Relaxed structures from a DFT study of interstitial H in amorphous In-Ga-Zn oxide (In:Ga:Zn = 2:1:3)

They can include metastable forms and reference structures, such as a clean host or a free molecule. Learned potentials proposed many of the starting structures, and made any amorphous part.

A periodic cell (Ga12HIn24O90Zn36, charge +1), relaxed in r2SCAN:
163
Lattice="12.5601 0 0 0 12.5601 0 0 0 12.5601" pbc="T T T"
O 3.168 0.575 0.063
O 0.01 1.391 0.186
In 8.626 2.653 0.345
O 0.944 11.05 0.313
O 5.642 2.271 0.413
Zn 2.919 8.286 0.38
O 8.789 4.925 0.495
Zn 10.702 5.11 0.49
In 9.202 9.798 0.452
Ga 6.086 0.496 0.654
In 3.523 2.534 1.015
O 7.826 0.751 1.053
Zn 12.331 7.864 1.08
O 10.274 11.668 1.067
O 7.105 9.918 1.171
O 10.287 1.763 1.344
In 3.095 11.272 1.288
O 1.418 3.27 1.439
O 6.695 6.548 1.398
O 3.68 4.903 1.478
O 11.91 6.025 1.589
O 1.691 7.566 1.707
In 1.588 5.418 1.754
Zn 12.175 11.192 1.782
O 5.24 11.916 1.814
Ga 9.169 0.258 2.21
In 12.409 2.089 2.259
Ga 7.763 5.173 2.256
Zn 7.449 8.178 2.259
O 9.332 8.779 2.262
O 7.985 3.307 2.355
Zn 4.978 5.946 2.381
O 12.26 9.315 2.442
O 3.432 9.583 2.675
Ga 6.443 10.83 2.839
O 2.577 12.53 2.822
O 4.391 2.298 2.946
O 12.253 0.129 2.967
Zn 6.189 3.026 3.24
O 8.993 6.13 3.177
Zn 10.944 5.679 3.258
O 8.082 11.593 3.318
O 11.391 3.72 3.383
Ga 10.734 8.873 3.428
Zn 4.308 0.383 3.461
In 1.598 9.03 3.469
O 6.259 4.974 3.593
Zn 9.508 3.055 3.715
O 6.504 9.154 3.746
O 9.468 1.085 3.884
Zn 2.948 3.238 3.921
O 1.75 4.876 3.873
O 4.288 6.847 4.007
O 1.276 2.146 4.132
Zn 4.565 8.825 4.072
O 11.082 7.307 4.336
Zn 10.868 12.36 4.294
O 5.585 11.889 4.394
In 1.33 0.015 4.528
O 10.604 10.4 4.475
Zn 8.718 10.259 4.734
O 1.044 10.543 4.717
Zn 2.582 6.281 4.834
O 7.024 2.429 4.89
In 7.403 0.346 5.1
In 0.254 3.707 5.076
In 8.708 6.431 5.196
O 9.308 4.319 5.316
O 1.675 7.896 5.295
In 5.254 5.543 5.448
O 4.09 3.611 5.511
O 8.735 8.512 5.685
Zn 12.378 7.437 5.769
O 11.979 12.432 5.869
O 2.921 0.222 5.968
O 4.647 9.28 6.024
Zn 12.145 10.461 5.968
O 12.386 5.534 6.224
O 7.607 11.021 6.158
Zn 4.744 11.792 6.187
Zn 5.623 2.707 6.294
Zn 8.362 2.865 6.268
O 6.822 6.678 6.259
In 6.72 8.946 6.298
Zn 3.008 2.139 6.549
O 11.498 2.783 6.473
O 8.819 0.992 6.649
O 5.865 0.9 6.713
Zn 10.715 1.027 6.709
O 3.439 6.233 6.748
O 1.52 3.378 6.907
O 11.659 8.841 6.94
In 10.589 4.563 7.116
In 3.018 8.431 7.171
O 9.42 6.305 7.28
Zn 9.848 8.265 7.322
O 5.872 4.415 7.449
In 1.369 5.346 7.723
O 1.817 10.072 7.72
Zn 8.29 11.886 7.741
O 8.692 3.648 8.049
In 2.487 12.052 8.102
Zn 4.222 4.945 8.156
In 7.599 5.533 8.17
O 4.654 11.559 8.188
O 3.257 1.528 8.343
In 0.26 2.354 8.326
O 7.13 9.331 8.319
O 0.518 0.226 8.387
Zn 0.361 9.012 8.442
O 10.123 11.42 8.446
O 1.365 7.285 8.54
Zn 5.554 0.787 8.601
O 10.806 1.553 8.817
O 12.041 4.404 8.765
Zn 5.435 10.027 8.96
O 3.931 8.704 9.117
O 7.529 0.382 9.195
Ga 11.505 12.426 9.229
O 2.754 4.767 9.268
O 9.502 8.443 9.273
In 8.844 2.017 9.447
O 6.813 6.725 9.733
Ga 10.101 10.132 9.724
Zn 3.094 2.755 9.812
Ga 7.682 8.481 9.945
O 11.921 9.823 9.858
O 5.086 1.893 10.164
O 9.285 5.296 10.151
O 1.133 2.146 10.273
Ga 11.157 4.993 10.256
Zn 4.971 7.526 10.3
O 2.703 11.756 10.282
H 8.845 4.475 10.47
Zn 3 9.817 10.494
O 11.846 6.628 10.644
In 1.512 6.804 10.605
O 6.104 9.138 10.729
Zn 4.277 0.233 10.981
O 7.782 3.139 10.983
Zn 10.351 7.676 11.029
O 11.8 12.083 11.039
Zn 7.911 12.224 10.986
O 8.895 10.545 11.055
Ga 5.925 3.07 11.287
O 1.487 8.796 11.339
O 9.383 1.058 11.355
In 1.302 0.277 11.493
O 5.694 4.87 11.544
O 3.574 7.017 11.509
Ga 0.042 9.97 11.587
O 6.029 12.053 11.645
O 3.156 3.329 11.69
O 11.313 3.88 11.711
O 8.52 7.858 11.7
In 0.853 3.396 11.909
In 7.397 6.064 11.863
Zn 3.757 5.164 12.037
O 1.388 5.42 12.136
Zn 5.794 10.114 12.339
Ga 10.867 0.599 12.389
O 11.219 8.959 12.397
O 3.839 9.926 12.389

A periodic cell (Ga12HIn24O90Zn36, charge +1), relaxed in HSE06:
163
Lattice="12.5601 0 0 0 12.5601 0 0 0 12.5601" pbc="T T T"
O 3.156 0.573 0.08
O 0.015 1.391 0.195
O 0.94 11.05 0.304
O 5.629 2.257 0.411
In 8.631 2.66 0.35
Zn 2.914 8.283 0.383
O 8.797 4.926 0.493
Zn 10.715 5.097 0.481
In 9.216 9.821 0.462
Ga 6.094 0.493 0.652
In 3.522 2.536 1.011
O 7.828 0.768 1.052
Zn 12.329 7.858 1.091
O 10.275 11.686 1.075
O 7.121 9.94 1.159
O 10.29 1.782 1.331
In 3.105 11.266 1.296
O 1.419 3.267 1.442
O 6.709 6.544 1.4
O 3.671 4.905 1.477
O 11.912 6.016 1.59
O 1.686 7.556 1.711
In 1.588 5.415 1.751
Zn 12.183 11.201 1.781
O 5.249 11.919 1.815
Ga 9.168 0.276 2.204
Zn 7.444 8.198 2.234
O 9.337 8.78 2.249
In 12.415 2.095 2.264
O 7.991 3.318 2.346
Ga 7.775 5.179 2.257
Zn 4.985 5.931 2.375
O 12.26 9.318 2.441
O 3.413 9.572 2.678
Ga 6.45 10.842 2.838
O 2.583 12.496 2.836
O 4.385 2.307 2.935
O 12.268 0.143 2.961
Zn 6.199 3.026 3.237
O 9.003 6.113 3.196
Zn 10.958 5.681 3.263
O 8.074 11.616 3.326
Zn 4.312 0.393 3.443
O 11.409 3.713 3.394
Ga 10.732 8.874 3.421
In 1.588 9.036 3.47
O 6.262 4.968 3.589
Zn 9.521 3.056 3.707
O 6.494 9.168 3.722
O 9.493 1.088 3.863
Zn 2.943 3.25 3.919
O 1.737 4.88 3.87
O 4.291 6.826 4.001
O 1.281 2.144 4.149
Zn 4.564 8.809 4.066
O 11.095 7.317 4.327
Zn 10.88 12.355 4.28
O 5.582 11.908 4.401
In 1.331 0.012 4.528
O 10.586 10.397 4.463
Zn 8.705 10.259 4.739
O 1.026 10.548 4.702
Zn 2.577 6.285 4.83
O 7.032 2.41 4.88
In 7.395 0.337 5.105
In 0.259 3.701 5.087
In 8.703 6.419 5.199
O 9.312 4.315 5.324
O 1.674 7.905 5.282
In 5.256 5.547 5.431
O 4.079 3.616 5.518
O 8.722 8.497 5.678
Zn 12.383 7.432 5.767
O 11.976 12.43 5.859
O 2.897 0.222 5.981
O 4.658 9.204 6.025
Zn 12.129 10.459 5.95
O 12.393 5.527 6.233
O 6.827 6.659 6.235
O 7.604 11.015 6.168
Zn 4.735 11.867 6.197
Zn 5.628 2.719 6.267
Zn 8.376 2.85 6.264
In 6.719 8.93 6.293
O 11.499 2.798 6.482
O 8.836 0.977 6.608
Zn 2.981 2.136 6.566
O 5.879 0.923 6.725
Zn 10.734 1.037 6.712
O 3.421 6.241 6.741
O 1.502 3.377 6.928
O 11.659 8.838 6.94
In 10.587 4.564 7.115
In 3.022 8.429 7.175
O 9.41 6.292 7.277
Zn 9.845 8.258 7.319
O 5.878 4.421 7.421
In 1.355 5.341 7.743
O 1.831 10.065 7.735
Zn 8.314 11.918 7.731
O 8.685 3.643 8.051
Zn 4.207 4.94 8.1
In 7.588 5.52 8.148
In 2.479 12.053 8.117
O 4.649 11.561 8.187
O 3.269 1.513 8.35
In 0.249 2.364 8.344
O 7.104 9.273 8.305
O 0.512 0.243 8.381
Zn 0.36 9.011 8.443
O 10.13 11.431 8.468
Zn 5.55 0.793 8.607
O 1.353 7.265 8.57
O 10.8 1.563 8.819
O 12.03 4.409 8.763
Zn 5.429 10.009 8.93
O 3.92 8.707 9.12
O 7.549 0.406 9.192
O 2.764 4.739 9.24
Ga 11.508 12.444 9.238
O 9.492 8.466 9.271
In 8.85 2.035 9.465
O 6.812 6.689 9.72
Ga 10.1 10.143 9.738
Zn 3.086 2.757 9.808
Ga 7.668 8.439 9.929
O 11.916 9.823 9.871
O 5.085 1.898 10.175
O 9.3 5.278 10.156
O 1.127 2.145 10.282
Ga 11.164 4.991 10.261
Zn 4.96 7.533 10.302
O 2.692 11.764 10.292
H 8.856 4.47 10.483
Zn 2.992 9.822 10.506
In 1.493 6.812 10.629
O 11.836 6.622 10.675
O 6.109 9.126 10.718
Zn 4.267 0.247 11.001
O 7.782 3.136 11.001
Zn 10.341 7.687 11.02
O 11.806 12.103 11.038
Zn 7.922 12.235 10.978
O 8.921 10.565 11.081
Ga 5.926 3.067 11.299
O 1.48 8.796 11.349
O 9.392 1.075 11.356
In 1.298 0.276 11.509
O 3.561 7.012 11.505
O 5.706 4.865 11.564
Ga 0.037 9.965 11.594
O 6.033 12.061 11.645
O 3.15 3.322 11.698
O 11.34 3.877 11.706
O 8.502 7.837 11.676
In 0.864 3.391 11.916
In 7.405 6.049 11.865
Zn 3.757 5.161 12.038
O 1.389 5.411 12.134
Zn 5.805 10.119 12.32
Ga 10.871 0.614 12.391
O 11.212 8.961 12.4
O 3.842 9.928 12.402

A periodic cell (Ga12HIn24O90Zn36, charge -1), relaxed in r2SCAN:
163
Lattice="12.5601 0 0 0 12.5601 0 0 0 12.5601" pbc="T T T"
O 3.15 0.494 0.036
O 0.041 1.368 0.236
Zn 11.119 5.276 0.233
O 0.935 11.026 0.237
O 5.548 2.282 0.3
Zn 2.969 8.223 0.34
In 8.68 2.778 0.352
In 9.223 9.734 0.382
O 9.192 5.016 0.46
Ga 6.117 0.554 0.609
In 3.493 2.418 1.048
O 10.236 11.709 1.019
O 7.791 0.939 1.137
Zn 12.405 7.874 1.127
O 7.134 9.973 1.177
O 10.302 1.817 1.328
In 3.122 11.276 1.322
O 1.474 3.27 1.489
O 3.854 4.995 1.506
O 12.104 6.025 1.625
O 1.788 7.612 1.747
Zn 12.165 11.287 1.687
In 1.734 5.438 1.776
O 5.248 11.997 1.786
O 6.787 6.637 1.85
Ga 8.136 5.399 1.989
Ga 9.157 0.298 2.183
In 12.421 2.123 2.283
O 7.964 3.56 2.306
O 9.374 8.838 2.258
O 12.314 9.448 2.341
Zn 7.483 8.308 2.372
Zn 5.141 5.935 2.636
O 2.617 0.089 2.793
O 3.436 9.705 2.783
Ga 6.417 10.91 2.825
O 4.482 2.402 2.943
O 12.261 0.151 2.953
Zn 6.27 3.285 3.349
Zn 11.096 5.739 3.277
O 9.196 6.13 3.269
O 8.074 11.641 3.304
O 11.434 3.74 3.396
Ga 10.821 8.953 3.368
Zn 4.355 0.495 3.462
In 1.579 9.059 3.472
Zn 9.523 3.113 3.666
O 9.497 1.142 3.827
O 6.49 9.282 3.782
Zn 2.989 3.256 3.93
O 1.812 4.894 3.884
O 1.311 2.157 4.146
O 4.294 6.905 4.128
O 11.53 7.453 4.097
Zn 4.577 8.863 4.128
O 6.357 5.09 4.178
Zn 10.846 12.379 4.265
O 5.552 11.914 4.38
In 1.342 0.03 4.511
O 10.553 10.42 4.467
Zn 8.649 10.153 4.641
O 1.003 10.574 4.711
Zn 2.543 6.368 4.808
O 6.995 2.362 4.88
In 7.381 0.302 5.088
In 0.284 3.724 5.072
In 8.236 6.178 5.11
O 9.237 4.229 5.29
O 1.711 7.996 5.331
O 8.636 8.37 5.54
O 4.056 3.533 5.566
In 5.059 5.555 5.797
Zn 12.409 7.479 5.788
O 11.966 12.456 5.832
O 2.91 0.19 5.984
Zn 12.088 10.491 5.951
O 4.658 9.392 6.083
O 7.636 10.976 6.133
O 12.396 5.569 6.178
Zn 4.702 11.719 6.186
Zn 5.637 2.695 6.326
Zn 8.353 2.782 6.254
O 11.493 2.794 6.429
In 6.733 8.959 6.388
Zn 2.998 2.14 6.547
O 6.662 6.757 6.52
O 8.832 0.917 6.576
O 5.84 0.856 6.71
Zn 10.72 1.052 6.697
O 3.288 6.287 6.78
O 1.498 3.403 6.88
O 11.604 8.861 6.922
In 10.574 4.584 7.021
O 9.33 6.249 7.105
Zn 9.79 8.163 7.161
In 3.02 8.456 7.181
O 5.809 4.364 7.568
In 1.457 5.373 7.659
Zn 8.331 11.86 7.719
O 1.803 10.065 7.751
O 8.666 3.605 8.008
In 2.44 12.057 8.104
In 7.64 5.5 8.223
O 4.623 11.548 8.229
O 0.459 0.235 8.345
O 3.031 1.556 8.348
In 0.269 2.387 8.312
Zn 0.328 9 8.423
O 7.183 9.479 8.38
O 10.16 11.421 8.413
Zn 5.674 0.673 8.591
O 1.251 7.269 8.585
O 11.979 4.422 8.691
O 10.766 1.61 8.795
Zn 4.423 4.706 8.848
Zn 5.417 10.019 9.01
O 3.946 8.651 9.132
O 7.615 0.421 9.174
O 9.539 8.432 9.169
Ga 11.46 12.499 9.226
O 2.578 4.791 9.349
In 8.844 2.141 9.521
O 6.832 6.787 9.682
Ga 10.135 10.108 9.657
Zn 3.006 2.648 9.888
O 11.946 9.81 9.887
O 9.271 5.452 9.967
Ga 7.714 8.527 9.966
O 5.022 1.677 10.106
Ga 11.02 4.903 10.164
O 1.052 2.093 10.289
Zn 5.038 7.476 10.341
O 2.654 11.677 10.271
Zn 2.982 9.746 10.486
O 5.191 4.588 10.611
In 1.569 6.648 10.581
O 6.1 9.149 10.741
O 11.811 6.412 10.939
Zn 10.371 7.614 10.89
Zn 7.953 12.219 10.943
Zn 4.263 0.078 10.973
O 8.919 10.531 10.991
O 11.74 12.167 11.016
Ga 5.829 2.966 11.142
O 7.684 3.199 11.05
O 1.513 8.671 11.342
O 9.339 1.12 11.378
In 1.263 0.23 11.472
In 7.807 5.785 11.451
O 3.63 6.948 11.521
O 11.32 3.755 11.598
O 8.577 7.875 11.639
Ga 0.082 9.839 11.603
O 3.062 3.223 11.747
O 6.09 12.034 11.652
In 0.85 3.359 11.936
Zn 3.829 5.067 12.046
O 1.46 5.369 12.196
Ga 10.859 0.664 12.377
O 11.237 8.883 12.388
O 3.846 9.912 12.412
Zn 5.809 10.097 12.362
H 6.503 5.352 12.497

A periodic cell (Ga12HIn24O90Zn36, charge -1), relaxed in HSE06:
163
Lattice="12.5601 0 0 0 12.5601 0 0 0 12.5601" pbc="T T T"
O 3.139 0.492 0.058
O 0.041 1.369 0.237
Zn 11.127 5.291 0.218
O 0.929 11.026 0.232
O 5.533 2.273 0.306
In 8.69 2.786 0.346
Zn 2.966 8.223 0.343
In 9.232 9.752 0.385
O 9.199 5.018 0.46
Ga 6.122 0.557 0.611
In 3.489 2.423 1.045
O 10.238 11.723 1.025
O 7.8 0.946 1.116
Zn 12.415 7.875 1.137
O 7.148 9.988 1.166
O 10.305 1.833 1.307
In 3.138 11.272 1.332
O 1.468 3.265 1.489
O 3.839 5.004 1.503
O 12.108 6.024 1.624
Zn 12.17 11.289 1.689
In 1.728 5.433 1.772
O 6.789 6.63 1.849
O 1.79 7.604 1.754
O 5.26 12 1.79
Ga 8.137 5.397 1.981
Ga 9.156 0.318 2.174
O 9.377 8.834 2.241
In 12.422 2.126 2.284
O 7.967 3.562 2.294
Zn 7.476 8.317 2.345
O 12.316 9.445 2.351
Zn 5.139 5.934 2.637
O 2.619 0.051 2.811
O 3.427 9.694 2.782
Ga 6.429 10.921 2.824
O 12.276 0.163 2.946
O 4.468 2.406 2.934
Zn 11.092 5.739 3.268
O 9.184 6.11 3.277
O 8.066 11.672 3.313
Zn 6.282 3.277 3.35
O 11.453 3.736 3.404
Ga 10.813 8.95 3.362
Zn 4.355 0.498 3.45
In 1.579 9.071 3.472
Zn 9.535 3.12 3.66
O 9.529 1.152 3.8
O 6.491 9.294 3.759
Zn 2.987 3.266 3.935
O 1.804 4.899 3.88
O 4.303 6.897 4.136
O 11.504 7.453 4.102
Zn 4.585 8.859 4.126
O 1.315 2.155 4.162
O 6.342 5.076 4.181
Zn 10.855 12.375 4.25
O 5.546 11.922 4.387
In 1.339 0.028 4.513
O 10.537 10.416 4.452
Zn 8.638 10.159 4.652
O 0.993 10.578 4.699
Zn 2.548 6.373 4.8
O 7 2.348 4.88
In 7.361 0.294 5.102
In 0.29 3.717 5.081
In 8.236 6.165 5.111
O 9.239 4.229 5.295
O 1.715 8.004 5.316
O 8.624 8.364 5.543
O 4.038 3.535 5.583
In 5.059 5.559 5.798
Zn 12.419 7.469 5.771
O 11.961 12.449 5.82
Zn 12.073 10.484 5.93
O 2.886 0.185 5.997
O 4.674 9.346 6.088
O 7.626 10.972 6.144
Zn 8.372 2.769 6.248
O 12.415 5.559 6.187
Zn 4.693 11.767 6.196
Zn 5.634 2.707 6.308
O 11.489 2.807 6.43
In 6.737 8.941 6.388
O 8.849 0.902 6.538
O 6.674 6.739 6.503
Zn 2.97 2.135 6.566
O 5.845 0.873 6.719
Zn 10.739 1.056 6.697
O 3.282 6.298 6.775
O 1.477 3.395 6.908
O 11.611 8.849 6.915
In 10.579 4.589 7.015
O 9.331 6.237 7.106
Zn 9.793 8.156 7.159
In 3.032 8.462 7.177
O 5.819 4.375 7.559
In 1.475 5.369 7.663
Zn 8.351 11.885 7.709
O 1.818 10.054 7.772
O 8.658 3.593 8.008
In 2.431 12.06 8.118
In 7.647 5.487 8.218
O 4.615 11.544 8.228
O 0.456 0.258 8.335
In 0.24 2.405 8.331
O 3.071 1.534 8.359
Zn 0.33 8.987 8.421
O 7.167 9.438 8.37
O 10.169 11.431 8.427
Zn 5.655 0.677 8.598
O 1.235 7.239 8.614
O 11.954 4.423 8.691
O 10.757 1.611 8.793
Zn 4.45 4.7 8.859
Zn 5.414 10.004 8.986
O 3.938 8.653 9.133
O 7.619 0.431 9.168
O 9.534 8.45 9.168
Ga 11.468 12.511 9.23
O 2.597 4.766 9.332
In 8.839 2.143 9.524
O 6.833 6.767 9.673
Ga 10.131 10.119 9.665
Zn 2.986 2.655 9.882
O 11.936 9.792 9.894
O 9.258 5.426 9.964
Ga 7.707 8.501 9.95
O 5.026 1.679 10.123
Ga 11.011 4.906 10.166
O 1.044 2.092 10.291
Zn 5.034 7.488 10.347
O 2.644 11.686 10.281
Zn 2.97 9.75 10.491
O 5.185 4.575 10.63
In 1.56 6.653 10.597
O 6.109 9.143 10.735
Zn 10.383 7.649 10.89
Zn 7.959 12.231 10.94
Zn 4.252 0.096 10.993
O 11.788 6.41 10.954
O 8.941 10.551 11.011
O 11.754 12.174 11.011
O 7.683 3.167 11.062
Ga 5.832 2.962 11.156
O 1.504 8.672 11.349
O 9.356 1.124 11.365
In 1.264 0.231 11.489
In 7.83 5.804 11.451
O 3.615 6.947 11.513
O 11.338 3.762 11.591
O 8.578 7.878 11.623
Ga 0.077 9.844 11.603
O 6.091 12.043 11.656
O 3.044 3.212 11.756
In 0.848 3.353 11.939
Zn 3.813 5.064 12.044
O 1.449 5.363 12.19
Zn 5.819 10.108 12.346
Ga 10.862 0.669 12.373
O 11.239 8.894 12.397
O 3.848 9.915 12.424
H 6.531 5.349 12.483

A periodic cell (Ga12HIn24O90Zn36, charge +1), relaxed in r2SCAN:
163
Lattice="12.5601 0 0 0 12.5601 0 0 0 12.5601" pbc="T T T"
O 3.106 0.548 0.049
O 12.542 1.363 0.225
H 9.725 4.858 0.168
In 8.599 2.586 0.343
O 0.9 10.972 0.306
O 5.541 2.225 0.379
O 8.786 4.829 0.427
Zn 2.923 8.262 0.354
In 9.198 9.713 0.441
Ga 6.039 0.475 0.648
O 7.783 0.706 1.042
In 3.455 2.481 1.022
O 10.248 11.621 1.077
Zn 12.411 7.982 1.244
O 7.083 9.893 1.169
In 3.073 11.256 1.303
O 10.244 1.712 1.366
O 1.394 3.292 1.445
O 6.686 6.486 1.394
O 3.712 4.917 1.506
O 12.058 6.111 1.714
In 1.67 5.442 1.834
O 1.776 7.614 1.764
Zn 12.151 11.205 1.789
O 5.208 11.895 1.815
Ga 9.128 0.216 2.211
Zn 7.422 8.135 2.225
In 12.373 2.096 2.273
O 7.918 3.311 2.326
Ga 7.677 5.163 2.308
O 9.31 8.776 2.288
Zn 4.991 5.991 2.426
O 12.274 9.376 2.568
O 3.467 9.655 2.758
Ga 6.416 10.804 2.831
O 2.536 12.538 2.812
O 4.362 2.277 2.942
O 12.224 0.132 2.984
Zn 10.867 5.652 3.143
O 8.956 6.107 3.158
Zn 6.142 3.015 3.286
O 8.041 11.582 3.316
O 11.371 3.709 3.372
Zn 4.269 0.36 3.476
Ga 10.697 8.884 3.471
In 1.647 9.09 3.552
Zn 9.48 3.046 3.683
O 6.226 4.958 3.653
O 6.513 9.141 3.745
O 9.407 1.08 3.877
O 1.798 4.876 3.908
Zn 2.965 3.228 3.956
O 1.274 2.157 4.117
O 4.295 6.864 4.052
Zn 4.591 8.834 4.121
O 11.014 7.284 4.327
Zn 10.822 12.386 4.306
O 5.557 11.892 4.411
In 1.303 0.042 4.545
O 10.56 10.421 4.502
Zn 8.661 10.248 4.718
O 1.079 10.573 4.821
O 6.993 2.42 4.918
Zn 2.597 6.29 4.881
In 0.246 3.73 5.043
In 7.374 0.342 5.108
In 8.733 6.439 5.189
O 9.295 4.296 5.287
O 1.661 7.893 5.327
O 4.124 3.604 5.53
In 5.267 5.557 5.512
Zn 12.336 7.448 5.735
O 8.725 8.524 5.696
O 11.953 12.455 5.861
O 2.916 0.258 5.982
Zn 12.099 10.494 5.977
O 4.65 9.294 6.072
O 12.352 5.551 6.184
O 7.576 11.026 6.163
Zn 4.72 11.821 6.213
Zn 8.373 2.844 6.252
O 6.851 6.683 6.281
In 6.723 8.936 6.348
Zn 5.662 2.755 6.393
Zn 3.03 2.189 6.535
O 11.54 2.762 6.451
O 8.81 0.969 6.641
Zn 10.708 1.047 6.741
O 5.822 0.927 6.763
O 1.525 3.469 6.84
O 3.458 6.251 6.78
O 11.655 8.856 6.932
In 10.597 4.529 7.065
O 9.467 6.3 7.237
In 3.003 8.435 7.185
Zn 9.851 8.267 7.313
O 5.861 4.448 7.536
In 1.3 5.368 7.698
Zn 8.312 11.858 7.742
O 1.828 10.071 7.781
O 8.711 3.632 8.025
In 2.425 12.074 8.102
Zn 4.206 5.018 8.233
In 7.694 5.531 8.238
O 4.602 11.61 8.234
O 2.837 1.638 8.346
In 0.373 2.323 8.289
O 7.1 9.427 8.348
O 0.438 0.187 8.38
Zn 0.339 9.031 8.442
O 1.328 7.295 8.512
O 10.124 11.424 8.474
Zn 5.694 0.708 8.653
O 10.79 1.617 8.819
O 11.995 4.38 8.75
Zn 5.37 10.045 8.974
O 3.901 8.67 9.142
O 7.579 0.375 9.216
O 9.46 8.486 9.24
O 2.679 4.873 9.315
Ga 11.438 12.5 9.268
In 8.842 2.073 9.487
O 6.761 6.792 9.673
Ga 10.111 10.143 9.754
Zn 3.03 2.767 9.87
O 11.903 9.745 9.913
Ga 7.643 8.544 9.96
O 4.959 1.852 10.089
Ga 10.917 4.915 10.145
O 9.171 5.493 10.074
O 1.055 2.112 10.326
Zn 4.991 7.527 10.321
O 2.643 11.73 10.278
In 1.695 6.701 10.509
Zn 2.955 9.805 10.478
O 11.801 6.535 10.651
O 6.054 9.18 10.729
Zn 10.232 7.567 10.886
Zn 4.221 0.179 10.966
O 7.689 3 11.021
O 11.751 12.082 11.044
Zn 7.916 12.222 11.02
O 8.877 10.524 11.072
Ga 5.857 2.98 11.245
O 1.511 8.682 11.327
O 9.393 1.043 11.364
O 5.731 4.808 11.422
In 1.236 0.218 11.496
O 3.617 6.952 11.539
In 7.56 5.871 11.562
Ga 0.048 9.814 11.618
O 5.996 12.055 11.625
O 3.111 3.381 11.718
O 8.467 7.845 11.681
O 11.262 4.024 11.751
In 0.786 3.342 11.938
Zn 3.924 5.134 12.112
O 1.274 5.448 12.163
Ga 10.842 0.553 12.422
Zn 11.895 5.777 12.448
O 11.226 8.843 12.448
O 3.806 9.922 12.394
Zn 5.767 10.113 12.356

A periodic cell (Ga12HIn24O90Zn36, charge +1), relaxed in HSE06:
163
Lattice="12.5601 0 0 0 12.5601 0 0 0 12.5601" pbc="T T T"
O 3.094 0.543 0.065
H 9.726 4.83 0.124
O 12.547 1.372 0.235
In 8.595 2.595 0.344
O 0.9 10.972 0.298
O 5.524 2.207 0.377
O 8.795 4.824 0.397
Zn 2.926 8.258 0.354
In 9.21 9.759 0.464
Ga 6.048 0.469 0.645
O 7.782 0.727 1.046
In 3.449 2.476 1.015
O 10.251 11.648 1.089
O 7.103 9.922 1.161
Zn 12.422 7.983 1.258
In 3.088 11.249 1.314
O 10.242 1.738 1.351
O 1.397 3.294 1.442
O 6.677 6.502 1.45
O 3.701 4.931 1.512
O 12.07 6.112 1.704
In 1.669 5.444 1.833
O 1.782 7.609 1.768
Zn 12.163 11.219 1.789
O 5.217 11.899 1.818
Ga 9.128 0.243 2.209
Zn 7.42 8.16 2.211
In 12.385 2.105 2.28
O 7.918 3.336 2.311
Ga 7.665 5.18 2.329
O 9.32 8.782 2.275
Zn 4.988 5.988 2.441
O 12.279 9.384 2.569
O 3.452 9.647 2.768
Ga 6.424 10.821 2.832
O 2.539 12.508 2.825
O 4.351 2.286 2.927
O 12.239 0.15 2.979
Zn 10.883 5.659 3.139
O 8.968 6.089 3.174
Zn 6.148 3.012 3.278
O 8.034 11.611 3.329
O 11.398 3.71 3.374
Zn 4.27 0.372 3.463
Ga 10.7 8.891 3.465
In 1.643 9.098 3.559
Zn 9.5 3.054 3.657
O 6.219 4.943 3.671
O 6.509 9.164 3.73
O 9.438 1.094 3.854
Zn 2.963 3.245 3.95
O 1.785 4.885 3.905
O 1.28 2.159 4.135
O 4.296 6.855 4.064
Zn 4.596 8.828 4.125
O 11.029 7.297 4.314
Zn 10.834 12.386 4.296
O 5.545 11.907 4.421
In 1.303 0.041 4.546
O 10.544 10.421 4.492
Zn 8.65 10.248 4.728
O 1.066 10.58 4.808
O 6.989 2.388 4.904
Zn 2.592 6.295 4.887
In 7.357 0.324 5.116
In 0.252 3.728 5.054
In 8.735 6.428 5.189
O 9.304 4.288 5.281
O 1.659 7.904 5.321
O 4.103 3.602 5.541
In 5.263 5.563 5.509
Zn 12.339 7.443 5.733
O 8.718 8.508 5.692
O 11.956 12.454 5.851
O 2.891 0.256 5.999
Zn 12.088 10.492 5.963
O 4.664 9.231 6.082
Zn 8.393 2.812 6.217
O 12.346 5.545 6.192
O 7.569 11.014 6.176
Zn 4.706 11.883 6.228
O 6.861 6.661 6.259
In 6.727 8.913 6.349
Zn 5.661 2.762 6.364
Zn 2.997 2.19 6.546
O 11.545 2.771 6.456
O 8.833 0.939 6.589
Zn 10.731 1.051 6.749
O 5.83 0.944 6.779
O 3.455 6.267 6.774
O 1.506 3.479 6.868
O 11.655 8.852 6.934
In 10.585 4.517 7.06
O 9.458 6.281 7.228
In 3.01 8.434 7.193
Zn 9.85 8.251 7.317
O 5.849 4.452 7.512
In 1.249 5.361 7.733
Zn 8.337 11.886 7.728
O 1.84 10.064 7.797
O 8.689 3.6 7.993
In 2.413 12.076 8.119
Zn 4.176 5.022 8.186
In 7.681 5.499 8.2
O 4.596 11.612 8.246
In 0.369 2.327 8.305
O 7.087 9.367 8.338
O 0.426 0.202 8.378
O 2.824 1.631 8.356
Zn 0.338 9.029 8.446
O 1.321 7.279 8.539
O 10.128 11.439 8.497
Zn 5.699 0.707 8.665
O 11.974 4.385 8.747
O 10.78 1.628 8.822
Zn 5.376 10.027 8.948
O 3.897 8.672 9.149
O 7.595 0.393 9.21
O 9.464 8.501 9.246
O 2.67 4.869 9.306
Ga 11.437 12.521 9.283
In 8.841 2.093 9.495
O 6.756 6.752 9.643
Ga 10.109 10.153 9.763
Zn 3.02 2.774 9.873
Ga 7.64 8.489 9.943
O 11.9 9.751 9.927
O 9.14 5.397 10.021
O 4.95 1.85 10.098
Ga 10.905 4.926 10.144
O 1.05 2.117 10.339
Zn 4.997 7.532 10.321
O 2.628 11.736 10.29
In 1.719 6.696 10.519
Zn 2.951 9.809 10.488
O 11.76 6.534 10.668
O 6.073 9.166 10.72
Zn 10.259 7.639 10.931
Zn 4.21 0.185 10.982
O 7.676 2.974 11.032
O 11.758 12.11 11.05
Zn 7.931 12.231 11.009
O 8.911 10.541 11.104
Ga 5.848 2.97 11.256
O 1.51 8.673 11.332
O 9.399 1.058 11.362
O 5.753 4.797 11.441
In 1.232 0.221 11.514
In 7.597 5.817 11.493
O 3.622 6.945 11.536
O 8.456 7.799 11.648
Ga 0.055 9.811 11.623
O 6.002 12.059 11.624
O 3.115 3.381 11.728
O 11.271 4.018 11.734
In 0.788 3.342 11.942
Zn 3.946 5.131 12.126
O 1.274 5.442 12.151
Zn 5.784 10.113 12.337
Ga 10.843 0.578 12.424
Zn 11.897 5.752 12.447
O 3.814 9.923 12.409
O 11.227 8.855 12.457
